Relaxed structures from a DFT study of Nb on Ta's site at the top of the slip by 1/2[1-11] on (110) in Ta (Im-3m)

They can include metastable forms and reference structures, such as a clean host or a free molecule. Learned potentials proposed many of the starting structures, and made any amorphous part.

A guest at one site (NbTa107), relaxed in r2SCAN with the slip held:
108
Lattice="7.6326 -5.3971 0 1.9081 10.7941 0 -1.4311 0 21.1746" pbc="T T T"
Ta 5.724 -4.048 1.091
Ta 1.909 -1.35 1.091
Ta 4.77 -1.349 1.088
Ta 7.633 -1.349 1.089
Ta 0.954 1.349 1.091
Ta 3.816 1.349 1.09
Ta 6.678 1.349 1.091
Ta 2.862 4.047 1.091
Ta 5.724 4.048 1.09
Ta 8.587 4.048 1.091
Ta 1.908 6.746 1.089
Ta 4.77 6.747 1.088
Ta 3.816 -2.699 3.43
Ta 6.681 -2.697 3.43
Ta 0 0 3.438
Ta 2.862 0.002 3.431
Ta 5.724 0 3.431
Ta 1.908 2.696 3.435
Ta 4.77 2.699 3.433
Ta 7.633 2.701 3.434
Ta 0.954 5.397 3.432
Ta 3.817 5.397 3.431
Ta 6.679 5.395 3.43
Ta 2.86 8.094 3.43
Ta 5.719 -4.043 5.741
Ta 1.914 -1.354 5.742
Ta 7.633 -1.35 5.748
Ta 4.771 -1.349 5.749
Ta 6.677 1.348 5.748
Ta 2.864 4.049 5.749
Ta 1.907 6.747 5.749
Ta 4.77 6.746 5.748
Ta 0.951 1.349 5.758
Ta 3.813 1.348 5.752
Ta 5.728 4.049 5.752
Ta 8.589 4.047 5.758
Ta 3.817 -2.699 8.095
Ta 6.685 -2.705 8.091
Nb -0.001 0 8.118
Ta 2.854 0.004 8.096
Ta 5.719 -0.006 8.096
Ta 1.919 2.716 8.099
Ta 4.77 2.699 8.099
Ta 7.622 2.681 8.099
Ta 0.954 5.397 8.097
Ta 3.822 5.403 8.096
Ta 6.687 5.393 8.096
Ta 2.857 8.102 8.091
Ta 5.251 -2.701 10.577
Ta 1.434 0.001 10.598
Ta 4.29 -0.001 10.579
Ta 7.155 -0.001 10.58
Ta 0.48 2.699 10.583
Ta 3.34 2.698 10.584
Ta 6.2 2.698 10.584
Ta 2.386 5.398 10.58
Ta 5.251 5.399 10.579
Ta 8.106 5.396 10.598
Ta 1.428 8.096 10.583
Ta 4.291 8.098 10.577
Ta 3.339 -1.35 12.929
Ta 6.201 -1.349 12.928
Ta -0.477 1.35 12.933
Ta 2.385 1.349 12.931
Ta 5.247 1.348 12.929
Ta 1.431 4.049 12.929
Ta 4.293 4.049 12.929
Ta 7.156 4.048 12.931
Ta 0.477 6.745 12.929
Ta 3.34 6.746 12.928
Ta 6.202 6.747 12.929
Ta 2.384 9.444 12.933
Ta 5.247 -2.698 15.247
Ta 1.431 0 15.25
Ta 4.293 0 15.248
Ta 7.156 0 15.247
Ta 0.477 2.699 15.249
Ta 3.339 2.699 15.248
Ta 6.201 2.698 15.248
Ta 2.386 5.397 15.248
Ta 5.248 5.397 15.248
Ta 1.431 8.095 15.249
Ta 4.294 8.095 15.247
Ta 8.11 5.397 15.25
Ta 3.339 -1.349 17.59
Ta 6.202 -1.349 17.59
Ta -0.477 1.349 17.591
Ta 2.385 1.349 17.59
Ta 5.247 1.35 17.59
Ta 1.431 4.048 17.59
Ta 4.293 4.048 17.59
Ta 7.156 4.048 17.591
Ta 0.477 6.746 17.59
Ta 3.339 6.746 17.589
Ta 6.201 6.747 17.59
Ta 2.386 9.444 17.591
Ta 5.247 -2.699 19.927
Ta 1.431 0 19.928
Ta 4.294 0.001 19.927
Ta 7.156 0 19.927
Ta 0.477 2.698 19.928
Ta 3.339 2.699 19.927
Ta 6.201 2.699 19.928
Ta 2.385 5.396 19.927
Ta 5.248 5.397 19.927
Ta 8.109 5.397 19.928
Ta 1.431 8.096 19.928
Ta 4.293 8.095 19.926

A guest at one site (NbTa107), relaxed in r2SCAN with the slip held:
108
Lattice="7.6326 -5.3971 0 1.9081 10.7941 0 -1.4311 0 21.1746" pbc="T T T"
Ta 5.724 -4.05 1.087
Ta 1.906 -1.35 1.087
Ta 4.771 -1.349 1.09
Ta 7.635 -1.348 1.088
Ta 0.954 1.349 1.094
Ta 6.678 1.349 1.09
Ta 3.817 1.352 1.088
Ta 2.861 4.046 1.093
Ta 5.724 4.048 1.091
Ta 8.588 4.05 1.093
Ta 1.908 6.746 1.091
Ta 4.771 6.747 1.09
Ta 3.815 -2.7 3.433
Ta 6.669 -2.692 3.418
Ta 0.004 0.005 3.441
Ta 2.872 -0.007 3.418
Ta 5.726 0.002 3.433
Ta 1.904 2.694 3.441
Ta 4.767 2.697 3.435
Ta 7.631 2.696 3.43
Ta 0.954 5.395 3.434
Ta 3.818 5.399 3.43
Ta 6.681 5.398 3.434
Ta 2.863 8.098 3.434
Ta 5.733 -4.047 5.748
Ta 7.634 -1.359 5.75
Ta 1.907 -1.339 5.75
Nb 0.954 1.349 5.749
Ta 3.808 1.349 5.748
Ta 8.578 4.033 5.749
Ta 2.871 4.063 5.75
Ta 4.772 6.748 5.75
Ta 4.77 -1.35 5.751
Ta 6.677 1.348 5.75
Ta 5.724 4.048 5.751
Ta 1.908 6.746 5.752
Ta 3.814 -2.703 8.099
Ta 6.667 -2.694 8.11
Ta 0.004 0.005 8.089
Ta 2.874 -0.004 8.109
Ta 5.726 0.004 8.1
Ta 1.904 2.694 8.089
Ta 4.767 2.698 8.096
Ta 7.631 2.697 8.101
Ta 0.954 5.393 8.097
Ta 3.817 5.399 8.101
Ta 6.682 5.398 8.096
Ta 2.862 8.1 8.097
Ta 5.246 -2.698 10.586
Ta 1.429 0 10.581
Ta 4.294 0 10.587
Ta 7.157 0 10.582
Ta 0.479 2.699 10.581
Ta 3.338 2.697 10.577
Ta 6.201 2.698 10.582
Ta 2.385 5.397 10.583
Ta 5.248 5.398 10.582
Ta 8.112 5.398 10.577
Ta 1.431 8.095 10.583
Ta 4.292 8.095 10.582
Ta 3.339 -1.35 12.931
Ta 6.202 -1.349 12.931
Ta -0.477 1.349 12.93
Ta 2.385 1.35 12.929
Ta 5.248 1.35 12.931
Ta 1.431 4.048 12.93
Ta 4.293 4.047 12.929
Ta 7.155 4.048 12.929
Ta 0.477 6.747 12.931
Ta 3.339 6.746 12.931
Ta 6.202 6.746 12.931
Ta 2.385 9.445 12.93
Ta 5.247 -2.698 15.248
Ta 1.431 0 15.248
Ta 4.293 0 15.248
Ta 7.156 0 15.249
Ta 0.477 2.698 15.248
Ta 3.339 2.698 15.248
Ta 6.202 2.699 15.248
Ta 2.385 5.397 15.248
Ta 5.247 5.397 15.248
Ta 8.109 5.397 15.248
Ta 1.431 8.096 15.248
Ta 4.293 8.095 15.248
Ta 3.339 -1.349 17.589
Ta 6.201 -1.35 17.591
Ta -0.477 1.35 17.59
Ta 2.385 1.349 17.591
Ta 5.248 1.35 17.59
Ta 1.431 4.048 17.59
Ta 4.293 4.048 17.59
Ta 7.155 4.048 17.59
Ta 0.477 6.746 17.59
Ta 3.339 6.746 17.59
Ta 6.202 6.746 17.591
Ta 2.385 9.445 17.59
Ta 5.247 -2.698 19.928
Ta 1.432 0 19.928
Ta 4.294 0 19.926
Ta 7.156 0.001 19.927
Ta 0.477 2.698 19.928
Ta 3.34 2.699 19.927
Ta 6.202 2.699 19.929
Ta 2.385 5.397 19.928
Ta 5.247 5.396 19.927
Ta 8.11 5.398 19.928
Ta 1.431 8.095 19.927
Ta 4.293 8.095 19.925

A guest at one site (NbTa107), relaxed in r2SCAN with the slip held:
108
Lattice="7.6326 -5.3971 0 1.9081 10.7941 0 -1.4311 0 21.1746" pbc="T T T"
Ta 5.715 -4.041 1.077
Ta 1.918 -1.356 1.077
Ta 7.633 -1.353 1.092
Ta 4.772 -1.347 1.091
Ta 0.951 1.344 1.098
Ta 3.813 1.349 1.092
Ta 6.677 1.347 1.089
Ta 2.864 4.05 1.089
Ta 5.728 4.049 1.092
Ta 8.59 4.052 1.098
Ta 1.908 6.75 1.092
Ta 4.769 6.745 1.091
Ta 3.816 -2.699 3.432
Ta 6.681 -2.707 3.432
Nb 0 0 3.432
Ta 2.853 -0.002 3.432
Ta 5.723 -0.003 3.432
Ta 1.918 2.712 3.432
Ta 4.77 2.699 3.432
Ta 7.623 2.685 3.432
Ta 0.954 5.397 3.432
Ta 3.818 5.4 3.432
Ta 6.687 5.399 3.432
Ta 2.86 8.104 3.432
Ta 7.633 -1.352 5.748
Ta 0.951 1.344 5.741
Ta 3.813 1.348 5.748
Ta 5.727 4.048 5.748
Ta 8.59 4.052 5.741
Ta 1.908 6.749 5.748
Ta 5.714 -4.04 5.762
Ta 1.918 -1.357 5.762
Ta 4.771 -1.348 5.75
Ta 6.677 1.347 5.751
Ta 2.864 4.05 5.752
Ta 4.769 6.745 5.75
Ta 3.816 -2.699 8.098
Ta 6.68 -2.698 8.101
Ta 0 0 8.095
Ta 2.862 0.001 8.1
Ta 5.724 0 8.099
Ta 1.907 2.698 8.095
Ta 4.77 2.699 8.097
Ta 7.634 2.699 8.095
Ta 0.954 5.397 8.097
Ta 3.816 5.397 8.099
Ta 6.678 5.396 8.1
Ta 2.862 8.095 8.101
Ta 5.247 -2.699 10.583
Ta 1.43 0 10.581
Ta 4.293 0 10.583
Ta 7.156 0.001 10.582
Ta 0.478 2.699 10.582
Ta 3.339 2.698 10.581
Ta 6.201 2.699 10.581
Ta 2.385 5.397 10.582
Ta 5.248 5.397 10.583
Ta 8.111 5.397 10.582
Ta 1.43 8.095 10.582
Ta 4.294 8.096 10.583
Ta 3.339 -1.349 12.931
Ta 6.202 -1.349 12.931
Ta -0.477 1.349 12.93
Ta 2.385 1.349 12.93
Ta 5.247 1.349 12.93
Ta 1.431 4.048 12.93
Ta 4.293 4.048 12.93
Ta 7.155 4.048 12.93
Ta 0.477 6.746 12.93
Ta 3.339 6.746 12.931
Ta 6.202 6.746 12.931
Ta 2.385 9.445 12.93
Ta 5.247 -2.699 15.249
Ta 1.431 0 15.248
Ta 4.294 0 15.249
Ta 7.155 0 15.248
Ta 0.477 2.698 15.248
Ta 3.339 2.698 15.248
Ta 6.201 2.699 15.248
Ta 2.385 5.397 15.249
Ta 5.248 5.397 15.249
Ta 8.11 5.397 15.248
Ta 1.431 8.096 15.248
Ta 4.293 8.096 15.247
Ta 3.339 -1.349 17.589
Ta 6.202 -1.349 17.59
Ta -0.477 1.349 17.591
Ta 2.385 1.35 17.59
Ta 5.247 1.349 17.591
Ta 1.431 4.048 17.591
Ta 4.293 4.047 17.59
Ta 7.156 4.048 17.591
Ta 0.476 6.746 17.59
Ta 3.339 6.746 17.589
Ta 6.201 6.747 17.591
Ta 2.386 9.444 17.591
Ta 5.249 -2.697 19.925
Ta 1.431 0.002 19.925
Ta 4.293 -0.001 19.927
Ta 7.156 0 19.929
Ta 0.476 2.697 19.93
Ta 3.339 2.699 19.928
Ta 6.203 2.7 19.93
Ta 2.386 5.398 19.927
Ta 5.247 5.395 19.925
Ta 8.11 5.397 19.931
Ta 1.429 8.095 19.925
Ta 4.293 8.096 19.927

A guest at one site (NbTa107), relaxed in r2SCAN with the slip held:
108
Lattice="7.6326 -5.3971 0 1.9081 10.7941 0 -1.4311 0 21.1746" pbc="T T T"
Ta 5.735 -4.046 1.09
Ta 7.635 -1.36 1.09
Ta 1.906 -1.339 1.09
Ta 4.771 -1.349 1.09
Nb 0.954 1.349 1.09
Ta 3.806 1.348 1.09
Ta 6.677 1.346 1.09
Ta 5.724 4.048 1.09
Ta 8.576 4.034 1.09
Ta 2.873 4.062 1.09
Ta 1.908 6.746 1.09
Ta 4.772 6.749 1.09
Ta 3.815 -2.7 3.431
Ta 6.669 -2.692 3.445
Ta 0.003 0.004 3.424
Ta 2.872 -0.006 3.445
Ta 5.726 0.001 3.431
Ta 1.906 2.694 3.424
Ta 4.767 2.697 3.43
Ta 7.631 2.697 3.433
Ta 0.954 5.394 3.43
Ta 3.818 5.399 3.434
Ta 6.681 5.398 3.43
Ta 2.862 8.099 3.43
Ta 0.954 1.349 5.746
Ta 2.861 4.047 5.747
Ta 5.724 4.048 5.749
Ta 8.588 4.049 5.748
Ta 1.908 6.746 5.749
Ta 5.724 -4.05 5.753
Ta 1.906 -1.35 5.753
Ta 4.77 -1.349 5.751
Ta 7.634 -1.348 5.753
Ta 6.678 1.349 5.751
Ta 3.816 1.352 5.753
Ta 4.771 6.747 5.75
Ta 3.816 -2.699 8.099
Ta 6.678 -2.698 8.098
Ta 0 0 8.097
Ta 2.863 0 8.098
Ta 5.725 0 8.099
Ta 1.908 2.699 8.097
Ta 4.771 2.699 8.098
Ta 7.633 2.699 8.098
Ta 0.955 5.398 8.098
Ta 3.816 5.397 8.097
Ta 6.678 5.396 8.098
Ta 2.862 8.095 8.098
Ta 5.247 -2.699 10.583
Ta 1.431 0 10.581
Ta 4.294 0 10.582
Ta 7.156 0 10.583
Ta 0.477 2.698 10.582
Ta 3.339 2.699 10.582
Ta 6.202 2.699 10.582
Ta 2.385 5.397 10.582
Ta 5.247 5.397 10.582
Ta 8.109 5.397 10.582
Ta 1.431 8.096 10.582
Ta 4.293 8.096 10.582
Ta 3.339 -1.349 12.929
Ta 6.202 -1.35 12.931
Ta -0.477 1.349 12.93
Ta 2.385 1.349 12.93
Ta 5.248 1.35 12.931
Ta 1.431 4.047 12.93
Ta 4.293 4.048 12.93
Ta 7.155 4.048 12.93
Ta 0.477 6.746 12.93
Ta 3.339 6.746 12.931
Ta 6.202 6.746 12.931
Ta 2.385 9.445 12.93
Ta 5.247 -2.698 15.249
Ta 1.432 0 15.249
Ta 4.293 0 15.247
Ta 7.156 0 15.248
Ta 0.477 2.698 15.249
Ta 3.339 2.699 15.248
Ta 6.201 2.698 15.249
Ta 2.385 5.397 15.249
Ta 5.247 5.396 15.248
Ta 8.11 5.397 15.249
Ta 1.431 8.095 15.248
Ta 4.293 8.096 15.247
Ta 3.339 -1.349 17.59
Ta 6.204 -1.348 17.587
Ta -0.477 1.349 17.594
Ta 5.247 1.349 17.59
Ta 2.386 1.352 17.587
Ta 1.43 4.047 17.593
Ta 4.293 4.048 17.591
Ta 7.157 4.049 17.593
Ta 0.477 6.746 17.591
Ta 3.34 6.747 17.59
Ta 6.201 6.744 17.587
Ta 2.383 9.443 17.587
Ta 5.237 -2.691 19.913
Ta 1.441 -0.007 19.913
Ta 4.295 0.002 19.928
Ta 7.156 -0.004 19.93
Ta 0.474 2.694 19.936
Ta 3.336 2.698 19.93
Ta 6.2 2.696 19.926
Ta 2.387 5.399 19.926
Ta 5.251 5.398 19.93
Ta 8.113 5.402 19.936
Ta 1.431 8.099 19.93
Ta 4.292 8.094 19.928

A guest at one site (NbTa107), relaxed in r2SCAN with the slip held:
108
Lattice="7.6326 -5.3971 0 1.9081 10.7941 0 -1.4311 0 21.1746" pbc="T T T"
Ta 5.723 -4.05 1.089
Ta 4.78 -1.356 1.104
Ta 1.911 -1.345 1.081
Ta 7.634 -1.347 1.089
Ta 3.813 1.345 1.081
Ta 6.675 1.348 1.088
Ta 0.944 1.356 1.104
Ta 2.863 4.044 1.088
Ta 8.59 4.049 1.088
Ta 5.726 4.05 1.092
Ta 1.906 6.744 1.092
Ta 4.77 6.75 1.088
Ta 3.814 -2.7 3.435
Ta 6.679 -2.698 3.432
Ta 0 -0.003 3.435
Ta 2.862 0 3.428
Ta 5.725 0.003 3.435
Ta 1.911 2.699 3.435
Ta 4.769 2.697 3.429
Ta 7.633 2.699 3.43
Ta 0.953 5.396 3.433
Ta 3.816 5.397 3.43
Ta 6.679 5.398 3.433
Ta 2.863 8.097 3.429
Ta 1.908 -1.349 5.749
Ta 4.771 -1.35 5.749
Ta 0.954 1.349 5.749
Ta 3.816 1.349 5.749
Ta 5.724 4.048 5.749
Ta 1.908 6.746 5.749
Ta 5.724 -4.048 5.751
Ta 7.633 -1.349 5.752
Ta 6.679 1.35 5.75
Ta 2.863 4.048 5.75
Ta 8.586 4.048 5.75
Ta 4.77 6.746 5.75
Ta 3.816 -2.698 8.097
Ta 6.679 -2.698 8.099
Ta 0 0.001 8.097
Ta 2.862 0 8.098
Ta 5.724 0 8.098
Ta 1.908 2.698 8.098
Ta 4.771 2.698 8.098
Ta 7.633 2.699 8.098
Ta 0.954 5.397 8.098
Ta 3.816 5.397 8.098
Ta 6.678 5.397 8.098
Ta 2.862 8.096 8.098
Ta 5.247 -2.699 10.581
Ta 1.431 0 10.582
Ta 4.293 -0.001 10.583
Ta 7.156 0 10.582
Ta 0.477 2.698 10.583
Ta 3.34 2.698 10.582
Ta 6.202 2.698 10.582
Ta 2.385 5.397 10.582
Ta 5.247 5.397 10.582
Ta 8.11 5.397 10.582
Ta 1.431 8.096 10.582
Ta 4.293 8.096 10.582
Ta 3.34 -1.349 12.931
Ta 6.202 -1.35 12.929
Ta -0.477 1.35 12.931
Ta 2.385 1.349 12.931
Ta 5.248 1.35 12.93
Ta 1.432 4.049 12.93
Ta 4.293 4.048 12.931
Ta 7.155 4.047 12.93
Ta 0.477 6.746 12.931
Ta 3.339 6.746 12.93
Ta 6.201 6.746 12.928
Ta 2.385 9.445 12.931
Ta 5.247 -2.699 15.248
Ta 4.294 0.003 15.245
Ta 7.155 -0.001 15.248
Ta 0.479 2.7 15.245
Ta 6.201 2.698 15.25
Ta 2.385 5.397 15.25
Ta 5.248 5.398 15.248
Ta 8.109 5.394 15.245
Ta 4.291 8.095 15.245
Ta 1.431 0 15.252
Ta 3.338 2.697 15.251
Ta 1.432 8.097 15.251
Ta 3.349 -1.356 17.576
Ta 6.203 -1.347 17.591
Ta 2.382 1.345 17.599
Ta 5.244 1.348 17.592
Ta -0.487 1.356 17.576
Ta 1.431 4.044 17.592
Ta 7.159 4.049 17.593
Ta 4.295 4.05 17.588
Ta 0.475 6.744 17.588
Ta 6.2 6.744 17.591
Ta 3.339 6.75 17.592
Ta 2.389 9.45 17.6
Ta 5.247 -2.699 19.927
Nb 1.431 0 19.927
Ta 4.281 -0.002 19.927
Ta 7.154 -0.002 19.927
Ta 0.479 2.687 19.928
Ta 3.35 2.714 19.927
Ta 6.201 2.699 19.927
Ta 2.385 5.397 19.927
Ta 5.249 5.399 19.927
Ta 8.121 5.399 19.928
Ta 1.42 8.081 19.927
Ta 4.291 8.107 19.927
